Relaxed structures from a DFT study of gaseous NbBr; name: niobium monobromide

They can include metastable forms and fragments. An ion may have rearranged or come apart. Learned potentials proposed many of the starting structures.

The neutral form of NbBr (1 Br and 1 Nb atoms, quintet), relaxed in ωB97X-D3(BJ):
2
pbc="F F F"
Nb 0.729 0.945 0.254
Br -0.729 -0.945 -0.254

The cation of NbBr (1 Br and 1 Nb atoms, charge +1, quartet), relaxed in ωB97X-D3(BJ):
2
pbc="F F F"
Nb 0.684 0.906 0.247
Br -0.684 -0.906 -0.247

The anion of NbBr (1 Br and 1 Nb atoms, charge -1, sextet), relaxed in ωB97X-D3(BJ):
2
pbc="F F F"
Nb 0.762 1.02 0.266
Br -0.762 -1.02 -0.266
